Relaxed structures: I4/mmm Ca4Bi2O(001) on R-3m MgAl2Se4(0001)

3 cells of Ca4Bi2O(001) on 5 of MgAl2Se4(0001), with [1-10] along [10-10]; the film is strained by +0.5% and −3.3% in the plane and +1.0% along its normal. The learned potential PET-MAD placed the film on the substrate, for up to three pairs of terminations. DFT then relaxed up to 6 Å on each side of the interface, with the rest of the substrate held and the rest of the film rigid, and the same atoms of each slab alone.

The interface (20 Al, 18 Bi, 36 Ca, 10 Mg, 9 O and 40 Se atoms), relaxed in r2SCAN+rVV10:
133
Lattice="0 6.7102 0 -9.6854 -3.3551 0 0 0 61.44" pbc="T T F"
Se -7.745 -2.251 6.923
Se -9.682 1.104 6.923
Se -5.808 1.104 6.923
Se -1.934 1.104 6.923
Se -3.871 4.459 6.923
Al -9.683 -1.133 7.983
Al -5.809 -1.133 7.983
Al -7.746 2.222 7.983
Al -3.872 2.222 7.983
Al -1.935 5.577 7.983
Se -5.81 -1.119 10.267
Se -7.747 2.236 10.267
Se -3.873 2.236 10.267
Se 0.001 2.236 10.267
Se -1.936 5.591 10.267
Mg -7.748 -2.237 11.701
Mg -5.811 1.118 11.701
Mg -1.937 1.118 11.701
Mg -3.874 4.473 11.701
Mg 0 4.473 11.701
Se -7.748 0 13.133
Se -3.874 0 13.133
Se 0 0 13.133
Se -5.811 3.355 13.133
Se -1.937 3.355 13.133
Al -7.748 0 15.418
Al -3.874 0 15.418
Al 0 0 15.418
Al -5.811 3.355 15.418
Al -1.937 3.355 15.418
Se -7.748 -2.237 16.47
Se -5.811 1.118 16.47
Se -1.937 1.118 16.47
Se -3.874 4.473 16.47
Se 0 4.474 16.47
Se -7.748 0 19.788
Se -3.874 0 19.788
Se 0 0 19.788
Se -5.811 3.355 19.788
Se -1.937 3.355 19.788
Al -7.748 -2.237 20.841
Al -5.811 1.118 20.841
Al -1.937 1.118 20.841
Al -3.874 4.473 20.841
Al 0 4.473 20.841
Se -7.748 -2.237 23.125
Se -5.811 1.118 23.125
Se -1.937 1.118 23.125
Se -3.874 4.473 23.125
Se 0 4.474 23.125
Mg -7.748 0 24.558
Mg -3.874 0 24.558
Mg 0 0 24.558
Mg -5.811 3.355 24.558
Mg -1.937 3.355 24.558
Se -5.811 -1.11 25.959
Se -7.747 2.234 26.01
Se -3.874 2.245 25.962
Se 0 2.227 26.04
Se -1.938 5.588 26.011
Al -5.803 -1.091 28.236
Al -3.88 2.26 28.241
Al -9.684 -1.137 28.337
Al -7.727 2.23 28.299
Al -1.956 5.583 28.302
Se -3.888 0.045 29.317
Se -5.795 3.405 29.311
Se -7.723 -0.014 29.36
Se -9.683 3.302 29.379
Se -1.96 3.339 29.364
Ca -6.442 -1.267 32.707
Ca -9.665 2.114 32.711
Ca -3.195 2.089 32.724
Bi -9.66 -1.256 32.956
Bi -6.437 2.072 32.956
Bi -3.205 5.428 32.958
O -6.434 -1.273 35.246
O -9.663 2.091 35.24
O -3.205 2.083 35.229
Ca -8.049 0.409 35.313
Ca -4.82 0.402 35.311
Ca -1.591 0.409 35.313
Ca -8.047 3.764 35.315
Ca -4.821 3.759 35.311
Ca -1.589 3.766 35.311
Bi -9.662 -1.27 37.679
Bi -6.433 2.086 37.679
Bi -3.205 5.441 37.679
Ca -6.435 -1.271 38.073
Ca -9.663 2.084 38.073
Ca -3.206 2.084 38.073
Ca -9.665 -1.27 40.918
Ca -6.436 2.086 40.918
Ca -3.208 5.441 40.918
Bi -6.436 -1.269 41.314
Bi -9.664 2.086 41.314
Bi -3.207 2.086 41.314
O -9.664 -1.268 43.653
Ca -8.049 0.407 43.653
Ca -4.82 0.408 43.651
Ca -1.592 0.407 43.653
O -6.435 2.087 43.653
Ca -8.048 3.763 43.651
Ca -4.82 3.763 43.653
Ca -1.591 3.763 43.651
O -3.207 5.442 43.653
Bi -6.433 -1.27 45.992
Bi -9.662 2.086 45.992
Bi -3.205 2.086 45.992
Ca -9.663 -1.271 46.386
Ca -6.435 2.084 46.386
Ca -3.206 5.439 46.386
Ca -6.436 -1.27 49.231
Ca -9.665 2.086 49.231
Ca -3.208 2.086 49.231
Bi -9.664 -1.269 49.627
Bi -6.436 2.086 49.627
Bi -3.207 5.441 49.627
O -6.436 -1.27 52.037
Ca -8.051 0.407 51.965
Ca -4.821 0.407 51.965
Ca -1.594 0.407 51.965
O -9.664 2.085 52.037
O -3.207 2.085 52.037
Ca -8.05 3.762 51.965
Ca -4.823 3.762 51.965
Ca -1.593 3.762 51.965
Bi -9.664 -1.269 54.366
Bi -6.435 2.086 54.366
Bi -3.207 5.441 54.366
Ca -6.435 -1.271 54.521
Ca -9.663 2.084 54.521
Ca -3.206 2.084 54.521

The strained slab of I4/mmm Ca4Bi2O(001) alone (18 Bi, 36 Ca and 9 O atoms), relaxed in r2SCAN+rVV10:
63
Lattice="0 6.7102 0 -9.6854 -3.3551 0 0 0 35.84" pbc="T T F"
Ca -6.432 -1.266 7.026
Ca -9.661 2.089 7.026
Ca -3.204 2.089 7.027
Bi -9.66 -1.266 7.224
Bi -6.432 2.089 7.224
Bi -3.204 5.444 7.224
O -6.432 -1.266 9.527
O -9.661 2.09 9.526
O -3.204 2.089 9.525
Ca -8.046 0.412 9.591
Ca -4.818 0.412 9.591
Ca -1.589 0.411 9.591
Ca -8.046 3.767 9.592
Ca -4.818 3.767 9.592
Ca -1.59 3.766 9.591
Bi -9.66 -1.265 11.952
Bi -6.432 2.09 11.952
Bi -3.203 5.446 11.952
Ca -6.433 -1.267 12.346
Ca -9.662 2.089 12.346
Ca -3.205 2.088 12.346
Ca -9.663 -1.265 15.19
Ca -6.435 2.09 15.19
Ca -3.206 5.446 15.19
Bi -6.434 -1.264 15.586
Bi -9.663 2.091 15.586
Bi -3.206 2.091 15.586
O -9.662 -1.264 17.926
Ca -8.047 0.412 17.926
Ca -4.818 0.413 17.924
Ca -1.59 0.412 17.926
O -6.434 2.092 17.926
Ca -8.047 3.768 17.924
Ca -4.819 3.767 17.926
Ca -1.59 3.768 17.924
O -3.205 5.447 17.926
Bi -6.432 -1.265 20.265
Bi -9.66 2.09 20.265
Bi -3.203 2.09 20.265
Ca -9.662 -1.267 20.659
Ca -6.433 2.088 20.659
Ca -3.205 5.444 20.659
Ca -6.435 -1.265 23.503
Ca -9.663 2.09 23.503
Ca -3.206 2.09 23.503
Bi -9.663 -1.264 23.9
Bi -6.434 2.091 23.9
Bi -3.206 5.446 23.9
Ca -8.05 0.412 26.237
Ca -4.82 0.412 26.238
Ca -1.593 0.412 26.237
Ca -8.048 3.767 26.238
Ca -4.821 3.767 26.237
Ca -1.591 3.767 26.238
O -6.434 -1.265 26.309
O -9.663 2.09 26.309
O -3.206 2.09 26.309
Bi -9.662 -1.264 28.638
Bi -6.434 2.091 28.638
Bi -3.205 5.446 28.638
Ca -6.433 -1.266 28.794
Ca -9.662 2.089 28.794
Ca -3.205 2.089 28.794
